Relaxed structures from a DFT study of Si on Mo's site at the 1/2⟨111⟩ edge dislocation in Mo (Im-3m)

They can include metastable forms and reference structures, such as a clean host or a free molecule. Learned potentials proposed many of the starting structures, and made any amorphous part.

The defect in the dipole's cell (Mo608Si), relaxed in PBEsol with the first 428 atoms held:
609
Lattice="39.4671 0 0 0.48 30.9928 -2.5555 0 0 7.6665" pbc="T T T"
Mo 0.737 15.525 -1.279
Mo 19.166 15.548 -1.276
Mo 3.352 15.666 -1.283
Mo 16.553 15.688 -1.271
Mo 5.978 15.79 -1.285
Mo 13.926 15.808 -1.269
Mo 8.623 15.868 -1.281
Mo 11.278 15.875 -1.274
Mo 3.249 20.169 -1.292
Mo 16.651 20.191 -1.264
Mo 5.921 20.255 -1.288
Mo 8.605 20.305 -1.281
Mo 11.294 20.31 -1.274
Mo 13.979 20.27 -1.267
Mo 19.516 24.539 -1.283
Mo 39.84 24.508 -1.276
Mo 3.116 24.606 -1.279
Mo 16.776 24.633 -1.279
Mo 5.853 24.684 -1.278
Mo 8.585 24.732 -1.278
Mo 11.314 24.739 -1.277
Mo 14.043 24.704 -1.277
Mo 22.545 28.731 -1.287
Mo 36.798 28.696 -1.271
Mo 39.632 28.833 -1.274
Mo 19.711 28.874 -1.284
Mo 2.982 28.958 -1.275
Mo 16.897 29.002 -1.282
Mo 5.782 29.067 -1.276
Mo 8.563 29.141 -1.276
Mo 14.105 29.103 -1.283
Mo 11.332 29.156 -1.281
Mo 7.921 9.15 -0.061
Mo 0.536 0.027 -0.001
Mo 17.433 0.123 -0.001
Mo 3.369 0.162 -0.002
Mo 6.193 0.287 -0.003
Mo 14.602 0.259 -0.001
Mo 8.998 0.365 -0.001
Mo 11.792 0.355 -0.001
Mo 26 4.092 0.002
Mo 28.751 4.053 -0.001
Mo 31.499 4.063 -0.003
Mo 34.255 4.121 -0.004
Mo 23.237 4.174 0.003
Mo 37.024 4.211 -0.005
Mo 0.342 4.321 -0.009
Mo 20.457 4.281 0.006
Mo 3.151 4.448 -0.015
Mo 17.654 4.41 0.012
Mo 6.005 4.602 -0.018
Mo 14.806 4.567 0.015
Mo 11.882 4.737 0
Mo 8.942 4.756 -0.001
Mo 26.061 8.509 -0.007
Mo 28.769 8.474 -0.003
Mo 31.477 8.481 0.001
Mo 34.185 8.527 0.005
Mo 23.36 8.578 -0.009
Mo 36.887 8.604 0.007
Mo 20.668 8.673 -0.008
Mo 39.581 8.703 0.005
Mo 2.783 8.817 0
Mo 17.996 8.785 -0.003
Mo 15.368 8.926 0.015
Mo 5.402 8.957 -0.021
Mo 10.372 9.237 0.008
Mo 20.845 13.179 -0.012
Mo 39.395 13.207 0.009
Mo 2.541 13.349 0.006
Mo 18.233 13.32 -0.008
Mo 5.145 13.5 0.004
Mo 15.631 13.474 -0.004
Mo 7.76 13.626 0.002
Mo 13.021 13.609 -0.001
Mo 10.391 13.67 0
Mo 2.426 17.883 -0.013
Mo 18.353 17.864 0.012
Mo 5.066 17.995 -0.012
Mo 15.719 17.981 0.014
Mo 7.724 18.072 -0.007
Mo 10.396 18.096 0.002
Mo 13.065 18.064 0.01
Mo 2.286 22.367 -0.008
Mo 15.813 22.448 0.007
Mo 18.508 22.36 0.006
Mo 4.986 22.452 -0.007
Mo 7.693 22.509 -0.004
Mo 10.401 22.529 0.001
Mo 13.109 22.507 0.004
Mo 21.483 26.634 -0.013
Mo 38.8 26.642 0.008
Mo 2.124 26.756 0.004
Mo 18.688 26.756 -0.007
Mo 4.898 26.854 0.002
Mo 7.657 26.924 0.001
Mo 10.407 26.95 0
Mo 13.156 26.926 -0.003
Mo 15.914 26.857 -0.004
Mo 30.145 30.628 -0.002
Mo 27.348 30.669 -0.003
Mo 32.944 30.681 0
Mo 24.531 30.783 -0.001
Mo 35.763 30.797 -0.001
Mo 21.696 30.924 -0.001
Mo 38.594 30.931 -0.001
Mo 12.836 9.119 0.058
Mo 4.847 6.682 1.25
Mo 7.726 6.818 1.226
Mo 30.587 1.847 1.276
Mo 25.041 1.926 1.281
Mo 27.819 1.855 1.279
Mo 33.362 1.905 1.274
Mo 22.242 2.038 1.281
Mo 36.157 2.006 1.274
Mo 38.969 2.127 1.272
Mo 19.421 2.17 1.283
Mo 2.33 2.26 1.269
Mo 16.58 2.319 1.285
Mo 5.179 2.408 1.269
Mo 8.033 2.543 1.271
Mo 13.721 2.477 1.281
Mo 10.875 2.571 1.279
Mo 25.12 6.316 1.276
Mo 27.85 6.268 1.276
Mo 30.578 6.262 1.276
Mo 33.309 6.298 1.277
Mo 22.385 6.396 1.278
Mo 36.044 6.367 1.277
Mo 19.643 6.496 1.283
Mo 38.785 6.46 1.275
Mo 2.066 6.567 1.267
Mo 16.886 6.612 1.296
Mo 14.068 6.742 1.31
Mo 11.056 6.852 1.3
Mo 22.534 10.842 1.262
Mo 38.594 10.906 1.29
Mo 1.764 11.03 1.288
Mo 19.887 10.957 1.265
Mo 17.268 11.093 1.27
Mo 4.369 11.178 1.281
Mo 14.681 11.264 1.281
Mo 6.945 11.353 1.271
Mo 12.107 11.42 1.286
Mo 9.524 11.462 1.274
Mo 1.608 15.573 1.275
Mo 17.425 15.642 1.284
Mo 4.225 15.71 1.271
Mo 6.857 15.822 1.271
Mo 14.804 15.772 1.287
Mo 9.509 15.879 1.276
Mo 12.163 15.86 1.284
Mo 1.477 20.097 1.264
Mo 4.138 20.201 1.263
Mo 14.872 20.248 1.29
Mo 17.538 20.157 1.291
Mo 6.814 20.276 1.27
Mo 9.502 20.311 1.276
Mo 12.19 20.302 1.284
Mo 1.288 24.542 1.279
Mo 4.029 24.635 1.277
Mo 17.689 24.604 1.276
Mo 6.765 24.704 1.276
Mo 9.495 24.739 1.278
Mo 12.223 24.732 1.278
Mo 14.953 24.684 1.278
Mo 23.495 28.68 1.269
Mo 37.745 28.743 1.284
Mo 20.653 28.828 1.27
Mo 1.106 28.876 1.282
Mo 3.917 28.997 1.28
Mo 17.833 28.961 1.272
Mo 6.712 29.097 1.28
Mo 12.255 29.145 1.275
Mo 15.033 29.074 1.272
Mo 9.486 29.154 1.278
Mo 37.95 4.246 2.55
Mo 1.275 4.361 2.545
Mo 4.096 4.495 2.539
Mo 6.971 4.659 2.537
Mo 26.964 8.493 2.55
Mo 21.564 8.639 2.547
Mo 24.26 8.552 2.547
Mo 6.254 9.014 2.521
Mo 8.748 9.203 2.507
Mo 19.102 13.271 2.546
Mo 3.303 17.923 2.542
Mo 5.95 18.025 2.544
Mo 3.185 22.398 2.547
Mo 5.887 22.475 2.549
Mo 19.617 26.718 2.547
Mo 1.48 0.072 2.554
Mo 18.378 0.075 2.554
Mo 4.312 0.206 2.554
Mo 15.544 0.216 2.554
Mo 7.13 0.321 2.553
Mo 12.727 0.331 2.556
Mo 9.93 0.373 2.554
Mo 24.16 4.143 2.558
Mo 26.917 4.074 2.557
Mo 29.666 4.051 2.554
Mo 32.417 4.078 2.552
Mo 35.176 4.148 2.552
Mo 21.386 4.243 2.561
Mo 18.592 4.365 2.566
Mo 15.761 4.51 2.57
Mo 12.871 4.684 2.567
Mo 9.923 4.78 2.555
Mo 29.671 8.472 2.554
Mo 32.38 8.492 2.558
Mo 35.087 8.55 2.561
Mo 37.787 8.635 2.562
Mo 1.008 8.739 2.56
Mo 18.882 8.746 2.551
Mo 3.665 8.86 2.552
Mo 16.235 8.876 2.562
Mo 13.665 9.045 2.599
Mo 11.18 9.222 2.593
Mo 0.801 13.253 2.564
Mo 3.409 13.399 2.561
Mo 16.498 13.422 2.551
Mo 6.015 13.547 2.559
Mo 13.892 13.569 2.553
Mo 8.635 13.652 2.557
Mo 11.269 13.661 2.556
Mo 16.6 17.945 2.569
Mo 13.952 18.041 2.567
Mo 8.614 18.086 2.55
Mo 11.287 18.092 2.56
Mo 16.712 22.421 2.562
Mo 8.596 22.52 2.553
Mo 11.304 22.526 2.557
Mo 14.012 22.491 2.56
Mo 39.732 26.682 2.562
Mo 3.05 26.791 2.558
Mo 16.837 26.826 2.55
Mo 5.819 26.882 2.557
Mo 8.574 26.938 2.556
Mo 11.323 26.948 2.554
Mo 14.074 26.907 2.552
Mo 28.282 30.645 2.554
Mo 31.076 30.636 2.555
Mo 25.472 30.74 2.554
Mo 33.881 30.716 2.556
Mo 36.706 30.841 2.555
Mo 22.642 30.876 2.555
Mo 39.539 30.976 2.555
Mo 28.742 1.844 3.833
Mo 25.969 1.896 3.836
Mo 31.511 1.86 3.83
Mo 34.292 1.935 3.829
Mo 23.177 1.997 3.836
Mo 37.092 2.045 3.829
Mo 20.364 2.124 3.837
Mo 0.443 2.17 3.827
Mo 3.277 2.308 3.824
Mo 17.53 2.267 3.84
Mo 14.674 2.425 3.839
Mo 6.132 2.458 3.825
Mo 8.98 2.568 3.826
Mo 11.822 2.555 3.837
Mo 26.031 6.296 3.831
Mo 28.759 6.262 3.831
Mo 31.488 6.269 3.831
Mo 34.22 6.318 3.832
Mo 23.297 6.366 3.832
Mo 36.957 6.397 3.832
Mo 0.233 6.494 3.828
Mo 20.558 6.461 3.835
Mo 2.987 6.605 3.816
Mo 17.809 6.572 3.845
Mo 5.788 6.724 3.801
Mo 8.73 6.847 3.791
Mo 36.823 10.834 3.845
Mo 20.767 10.916 3.819
Mo 39.476 10.945 3.845
Mo 18.138 11.045 3.824
Mo 2.636 11.076 3.842
Mo 5.231 11.236 3.833
Mo 15.54 11.203 3.832
Mo 7.805 11.399 3.826
Mo 12.967 11.376 3.841
Mo 10.387 11.468 3.835
Mo 2.48 15.62 3.828
Mo 18.296 15.595 3.837
Mo 15.679 15.732 3.841
Mo 5.101 15.752 3.825
Mo 7.739 15.848 3.828
Mo 13.045 15.837 3.841
Mo 10.394 15.881 3.835
Mo 2.362 20.134 3.819
Mo 18.423 20.121 3.846
Mo 5.028 20.23 3.821
Mo 15.762 20.221 3.846
Mo 7.709 20.293 3.827
Mo 10.398 20.313 3.834
Mo 13.085 20.288 3.841
Mo 2.202 24.575 3.833
Mo 18.602 24.572 3.83
Mo 4.942 24.661 3.832
Mo 7.675 24.72 3.832
Mo 10.405 24.741 3.833
Mo 13.133 24.72 3.833
Mo 15.864 24.66 3.832
Mo 35.848 28.646 3.84
Mo 21.598 28.781 3.825
Mo 38.689 28.789 3.839
Mo 2.045 28.918 3.836
Mo 18.771 28.919 3.827
Mo 4.851 29.034 3.835
Mo 15.964 29.04 3.828
Mo 7.638 29.122 3.835
Mo 13.179 29.128 3.829
Mo 10.409 29.159 3.832
Mo 15.018 6.695 3.86
Mo 12.106 6.833 3.881
Mo 19.324 0.027 5.11
Mo 2.425 0.117 5.11
Mo 5.254 0.248 5.109
Mo 16.488 0.17 5.109
Mo 8.065 0.348 5.109
Mo 13.663 0.298 5.111
Mo 10.86 0.369 5.109
Mo 25.081 4.116 5.113
Mo 27.834 4.061 5.111
Mo 30.582 4.054 5.108
Mo 33.335 4.097 5.107
Mo 22.313 4.207 5.115
Mo 36.099 4.179 5.106
Mo 19.526 4.322 5.119
Mo 38.878 4.283 5.103
Mo 2.211 4.403 5.099
Mo 5.047 4.546 5.093
Mo 16.71 4.458 5.126
Mo 13.843 4.626 5.127
Mo 7.948 4.712 5.099
Mo 10.895 4.772 5.108
Mo 25.16 8.528 5.103
Mo 27.866 8.482 5.106
Mo 30.574 8.474 5.11
Mo 33.283 8.508 5.114
Mo 22.462 8.607 5.102
Mo 35.988 8.576 5.117
Mo 19.774 8.708 5.104
Mo 38.685 8.668 5.117
Mo 1.898 8.776 5.114
Mo 17.114 8.829 5.112
Mo 4.54 8.907 5.101
Mo 14.512 8.981 5.139
Mo 7.095 9.082 5.061
Mo 9.574 9.234 5.087
Mo 19.972 13.224 5.099
Mo 38.521 13.163 5.121
Mo 1.672 13.3 5.119
Mo 4.277 13.45 5.115
Mo 17.365 13.37 5.104
Mo 14.762 13.523 5.107
Mo 6.886 13.59 5.114
Mo 12.146 13.64 5.111
Mo 9.513 13.667 5.112
Mo 1.55 17.84 5.099
Mo 17.478 17.906 5.124
Mo 4.184 17.96 5.098
Mo 14.837 18.013 5.123
Mo 6.836 18.051 5.101
Mo 9.504 18.094 5.109
Mo 12.177 18.081 5.118
Mo 1.388 22.334 5.103
Mo 4.085 22.426 5.103
Mo 17.611 22.392 5.118
Mo 6.79 22.494 5.105
Mo 9.499 22.527 5.11
Mo 12.207 22.519 5.113
Mo 14.913 22.471 5.117
Mo 1.196 26.72 5.116
Mo 20.548 26.677 5.101
Mo 3.974 26.824 5.113
Mo 17.761 26.792 5.105
Mo 6.739 26.905 5.112
Mo 9.491 26.947 5.111
Mo 12.239 26.94 5.108
Mo 14.993 26.884 5.107
Mo 29.214 30.631 5.111
Mo 26.411 30.701 5.109
Mo 32.009 30.654 5.112
Mo 23.587 30.829 5.11
Mo 34.821 30.755 5.111
Mo 37.65 30.886 5.111
Mo 20.75 30.972 5.11
Mo 12.011 9.179 5.168
Mo 6.746 6.771 6.35
Mo 29.665 1.842 6.388
Mo 26.895 1.872 6.391
Mo 32.435 1.88 6.385
Mo 24.11 1.959 6.391
Mo 35.223 1.969 6.385
Mo 21.304 2.08 6.392
Mo 38.03 2.085 6.383
Mo 1.385 2.214 6.382
Mo 18.477 2.218 6.394
Mo 4.227 2.357 6.38
Mo 15.628 2.372 6.396
Mo 7.084 2.505 6.384
Mo 12.77 2.521 6.391
Mo 9.927 2.575 6.386
Mo 24.209 6.34 6.387
Mo 26.94 6.28 6.386
Mo 29.668 6.26 6.387
Mo 32.398 6.281 6.387
Mo 35.132 6.341 6.387
Mo 21.472 6.427 6.389
Mo 37.871 6.428 6.387
Mo 1.149 6.53 6.381
Mo 18.727 6.533 6.397
Mo 3.913 6.644 6.367
Mo 15.956 6.653 6.412
Mo 13.098 6.794 6.433
Mo 9.837 6.851 6.375
Mo 21.649 10.878 6.373
Mo 37.71 10.868 6.401
Mo 0.888 10.987 6.401
Mo 19.011 11 6.377
Mo 3.505 11.125 6.396
Mo 16.403 11.146 6.383
Mo 6.089 11.297 6.385
Mo 13.826 11.325 6.396
Mo 8.665 11.438 6.381
Mo 11.248 11.452 6.396
Si 29.683 19.513 -1.28
Mo 27.105 19.619 -1.295
Mo 32.262 19.601 -1.265
Mo 24.537 19.795 -1.283
Mo 34.831 19.771 -1.275
Mo 37.435 19.929 -1.288
Mo 21.932 19.954 -1.271
Mo 0.59 20.057 -1.291
Mo 19.31 20.082 -1.267
Mo 27.97 24.155 -1.33
Mo 25.06 24.302 -1.307
Mo 22.267 24.425 -1.293
Mo 37.086 24.396 -1.263
Mo 28.255 28.439 -1.285
Mo 31.094 28.429 -1.272
Mo 33.942 28.545 -1.272
Mo 25.404 28.572 -1.285
Mo 31.359 24.142 -1.229
Mo 34.286 24.278 -1.248
Mo 28.786 12.913 -0.006
Mo 31.458 12.919 0.003
Mo 26.123 12.964 -0.012
Mo 34.122 12.98 0.007
Mo 23.473 13.055 -0.015
Mo 36.767 13.082 0.011
Mo 28.804 17.333 -0.002
Mo 26.182 17.434 0.002
Mo 31.42 17.377 -0.015
Mo 34.051 17.46 -0.001
Mo 23.578 17.581 -0.001
Mo 36.655 17.609 -0.007
Mo 20.971 17.727 0.007
Mo 39.271 17.75 -0.009
Mo 28.883 21.76 -0.046
Mo 31.299 21.771 0.047
Mo 26.412 21.953 -0.046
Mo 33.8 21.996 0.035
Mo 23.842 22.118 -0.014
Mo 36.399 22.141 0.002
Mo 21.192 22.253 0.002
Mo 39.064 22.264 -0.005
Mo 30.154 26.208 -0.002
Mo 27.209 26.307 -0.017
Mo 33.106 26.343 0.017
Mo 24.314 26.488 -0.017
Mo 35.98 26.508 0.015
Mo 27.986 19.577 1.239
Mo 26.006 24.255 1.244
Mo 27.883 10.701 1.271
Mo 30.57 10.689 1.276
Mo 33.257 10.728 1.285
Mo 25.199 10.751 1.264
Mo 35.934 10.802 1.289
Mo 27.912 15.145 1.27
Mo 30.564 15.126 1.279
Mo 25.272 15.23 1.267
Mo 33.203 15.196 1.281
Mo 35.843 15.296 1.283
Mo 22.649 15.358 1.27
Mo 38.461 15.432 1.279
Mo 20.037 15.499 1.277
Mo 30.55 19.535 1.284
Mo 25.4 19.734 1.269
Mo 33.115 19.654 1.296
Mo 35.691 19.828 1.272
Mo 22.81 19.905 1.279
Mo 20.184 20.042 1.289
Mo 38.303 19.973 1.267
Mo 29.003 24.129 1.252
Mo 32.351 24.167 1.321
Mo 35.228 24.321 1.304
Mo 23.189 24.385 1.256
Mo 38.006 24.435 1.286
Mo 20.431 24.502 1.27
Mo 29.2 28.425 1.274
Mo 26.357 28.519 1.273
Mo 32.04 28.457 1.283
Mo 34.896 28.594 1.284
Mo 27.006 12.935 2.547
Mo 24.355 13.022 2.542
Mo 21.719 13.135 2.542
Mo 37.526 17.656 2.548
Mo 0.674 17.796 2.545
Mo 29.691 21.766 2.548
Mo 27.237 21.878 2.491
Mo 24.706 22.072 2.536
Mo 0.489 22.299 2.549
Mo 25.273 26.429 2.539
Mo 22.422 26.588 2.541
Mo 29.677 12.913 2.553
Mo 32.349 12.929 2.558
Mo 35.004 13.011 2.565
Mo 37.645 13.121 2.566
Mo 29.681 17.33 2.553
Mo 27.054 17.39 2.552
Mo 32.309 17.378 2.555
Mo 24.445 17.527 2.556
Mo 34.92 17.508 2.551
Mo 21.842 17.679 2.561
Mo 19.228 17.82 2.565
Mo 32.137 21.856 2.618
Mo 34.661 22.048 2.574
Mo 22.079 22.213 2.555
Mo 37.284 22.186 2.554
Mo 19.406 22.326 2.561
Mo 31.136 26.238 2.551
Mo 28.2 26.252 2.558
Mo 34.07 26.401 2.571
Mo 36.925 26.555 2.569
Mo 26.094 10.732 3.82
Mo 28.779 10.69 3.829
Mo 31.467 10.699 3.834
Mo 34.153 10.746 3.842
Mo 23.421 10.809 3.818
Mo 28.793 15.129 3.826
Mo 31.446 15.14 3.836
Mo 26.157 15.207 3.825
Mo 34.09 15.217 3.839
Mo 23.522 15.312 3.824
Mo 36.716 15.34 3.838
Mo 20.908 15.452 3.83
Mo 39.332 15.479 3.833
Mo 28.816 19.543 3.822
Mo 26.253 19.674 3.811
Mo 33.968 19.711 3.839
Mo 23.676 19.853 3.836
Mo 36.557 19.88 3.829
Mo 21.064 19.998 3.841
Mo 39.183 20.016 3.819
Mo 26.985 24.187 3.792
Mo 24.12 24.346 3.806
Mo 21.348 24.465 3.823
Mo 38.925 24.472 3.839
Mo 30.15 28.422 3.835
Mo 27.309 28.474 3.828
Mo 32.99 28.496 3.837
Mo 24.449 28.625 3.825
Mo 31.381 19.565 3.867
Mo 30.299 24.128 3.854
Mo 33.336 24.233 3.869
Mo 36.162 24.358 3.854
Mo 27.896 12.923 5.102
Mo 30.568 12.911 5.111
Mo 25.236 12.988 5.099
Mo 33.233 12.957 5.118
Mo 35.888 13.044 5.121
Mo 22.595 13.095 5.097
Mo 30.557 17.329 5.108
Mo 27.943 17.387 5.121
Mo 33.181 17.418 5.105
Mo 25.314 17.478 5.108
Mo 22.712 17.631 5.116
Mo 35.788 17.56 5.109
Mo 38.397 17.703 5.102
Mo 20.099 17.773 5.119
Mo 28.073 21.791 5.054
Mo 30.492 21.751 5.147
Mo 25.568 22.021 5.077
Mo 35.523 22.092 5.124
Mo 22.964 22.167 5.107
Mo 38.171 22.226 5.107
Mo 20.299 22.291 5.114
Mo 29.185 26.214 5.113
Mo 32.13 26.286 5.126
Mo 26.235 26.368 5.093
Mo 23.366 26.54 5.095
Mo 35.03 26.458 5.127
Mo 37.864 26.599 5.122
Mo 32.961 21.927 5.158
Mo 26.987 10.713 6.38
Mo 29.674 10.69 6.386
Mo 32.363 10.71 6.392
Mo 24.312 10.781 6.373
Mo 35.042 10.776 6.4
Mo 29.678 15.12 6.386
Mo 27.028 15.167 6.379
Mo 32.331 15.158 6.394
Mo 24.396 15.271 6.378
Mo 34.967 15.256 6.396
Mo 21.777 15.405 6.383
Mo 37.59 15.386 6.392
